Relaxed structures: CsAgF5

In CsAgF5, every Ag atom was replaced by Cu or Au. Each began in the structure of CsAgF5, and the atoms and the lattice relaxed within its symmetry.

CsAgF5 (C2/m), relaxed in PBEsol (our DFT code) (doubtful):
{"group": "C2/m", "cell": {"a": 11.039, "b": 4.214, "c": 6.75, "beta": 126.64}, "sites": [["Ag", "2d", 0, 0.5, 0.5], ["Cs", "2a", 0, 0, 0], ["F", "2c", 0, 0, 0.5], ["F", "4i", 0.1464, 0.5, 0.4354], ["F", "4i", 0.1521, 0.5, 0.8487]]}

CsCuF5 (started in Immm), relaxed in r2SCAN (our DFT code):
{"group": "C2/m", "cell": {"a": 10.867, "b": 3.921, "c": 6.859, "beta": 129.12}, "sites": [["Cs", "2a", 0, 0, 0], ["Cu", "2d", 0, 0.5, 0.5], ["F", "2c", 0, 0, 0.5], ["F", "4i", 0.1465, 0.5, 0.464], ["F", "4i", 0.1466, 0.5, 0.829]]}

CsCuF5 (started in Immm), relaxed in HSE06 (our DFT code):
{"group": "C2/m", "cell": {"a": 11.134, "b": 3.964, "c": 6.948, "beta": 128.58}, "sites": [["Cs", "2a", 0, 0, 0], ["Cu", "2d", 0, 0.5, 0.5], ["F", "2c", 0, 0, 0.5], ["F", "4i", 0.1408, 0.5, 0.4612], ["F", "4i", 0.141, 0.5, 0.8201]]}

CsCuF5 (started in Immm), relaxed in HISS (our DFT code):
{"group": "C2/m", "cell": {"a": 11.084, "b": 3.928, "c": 6.905, "beta": 128.5}, "sites": [["Cs", "2a", 0, 0, 0], ["Cu", "2d", 0, 0.5, 0.5], ["F", "2c", 0, 0, 0.5], ["F", "4i", 0.1401, 0.5, 0.4607], ["F", "4i", 0.1404, 0.5, 0.8191]]}

CsCuF5 (started in Immm), relaxed in vdW-DF (SIESTA):
{"group": "C2/m", "cell": {"a": 10.817, "b": 4.091, "c": 6.812, "beta": 128.98}, "sites": [["Cs", "2a", 0, 0, 0], ["Cu", "2d", 0, 0.5, 0.5], ["F", "2c", 0, 0, 0.5], ["F", "4i", 0.1524, 0.5, 0.8448], ["F", "4i", 0.1525, 0.5, 0.4598]]}

CsAuF5 (C2/m), unstable to distortion according to a learned potential, relaxed in r2SCAN (our DFT code):
{"group": "C2/m", "cell": {"a": 9.88, "b": 4.313, "c": 6.678, "beta": 115.94}, "sites": [["Au", "2d", 0, 0.5, 0.5], ["Cs", "2a", 0, 0, 0], ["F", "2c", 0, 0, 0.5], ["F", "4i", 0.1404, 0.5, 0.3711], ["F", "4i", 0.1562, 0.5, 0.8021]]}

CsAuF5 (C2/m), unstable to distortion according to a learned potential, relaxed in HSE06 (our DFT code):
{"group": "C2/m", "cell": {"a": 10.584, "b": 4.313, "c": 6.975, "beta": 119.79}, "sites": [["Au", "2d", 0, 0.5, 0.5], ["Cs", "2a", 0, 0, 0], ["F", "2c", 0, 0, 0.5], ["F", "4i", 0.1227, 0.5, 0.3711], ["F", "4i", 0.1611, 0.5, 0.7955]]}

CsAuF5 (C2/m), unstable to distortion according to a learned potential, relaxed in HISS (our DFT code):
{"group": "C2/m", "cell": {"a": 10.451, "b": 4.279, "c": 6.95, "beta": 119.15}, "sites": [["Au", "2d", 0, 0.5, 0.5], ["Cs", "2a", 0, 0, 0], ["F", "2c", 0, 0, 0.5], ["F", "4i", 0.1221, 0.5, 0.3683], ["F", "4i", 0.1613, 0.5, 0.7912]]}

CsCuF5 (C2/m), held on the lattice of CsAgF5, relaxed in PBEsol (our DFT code) (doubtful):
{"group": "C2/m", "cell": {"a": 11.082, "b": 4.214, "c": 6.747, "beta": 126.8}, "sites": [["Cs", "2a", 0, 0, 0], ["Cu", "2d", 0, 0.5, 0.5], ["F", "2c", 0, 0, 0.5], ["F", "4i", 0.138, 0.5, 0.4483], ["F", "4i", 0.14, 0.5, 0.8228]]}

CsCuF5 (C2/m), held on the lattice of CsAgF5, relaxed in r2SCAN (our DFT code):
{"group": "C2/m", "cell": {"a": 11.044, "b": 4.216, "c": 6.813, "beta": 127.99}, "sites": [["Cs", "2a", 0, 0, 0], ["Cu", "2d", 0, 0.5, 0.5], ["F", "2c", 0, 0, 0.5], ["F", "4i", 0.1415, 0.5, 0.4577], ["F", "4i", 0.1415, 0.5, 0.8246]]}

CsCuF5 (C2/m), held on the lattice of CsAgF5, relaxed in HSE06 (our DFT code):
{"group": "C2/m", "cell": {"a": 11.317, "b": 4.222, "c": 6.926, "beta": 126.55}, "sites": [["Cs", "2a", 0, 0, 0], ["Cu", "2d", 0, 0.5, 0.5], ["F", "2c", 0, 0, 0.5], ["F", "4i", 0.1292, 0.5, 0.4394], ["F", "4i", 0.1396, 0.5, 0.8089]]}

CsCuF5 (C2/m), held on the lattice of CsAgF5, relaxed in HISS (our DFT code):
{"group": "C2/m", "cell": {"a": 11.233, "b": 4.186, "c": 6.88, "beta": 125.95}, "sites": [["Cs", "2a", 0, 0, 0], ["Cu", "2d", 0, 0.5, 0.5], ["F", "2c", 0, 0, 0.5], ["F", "4i", 0.1258, 0.5, 0.4317], ["F", "4i", 0.1406, 0.5, 0.8046]]}

CsCuF5 (C2/m), held on the lattice of CsAgF5, relaxed in vdW-DF (SIESTA):
{"group": "C2/m", "cell": {"a": 10.872, "b": 4.392, "c": 6.732, "beta": 127.6}, "sites": [["Cs", "2a", 0, 0, 0], ["Cu", "2d", 0, 0.5, 0.5], ["F", "2c", 0, 0, 0.5], ["F", "4i", 0.1484, 0.5, 0.8409], ["F", "4i", 0.149, 0.5, 0.4531]]}
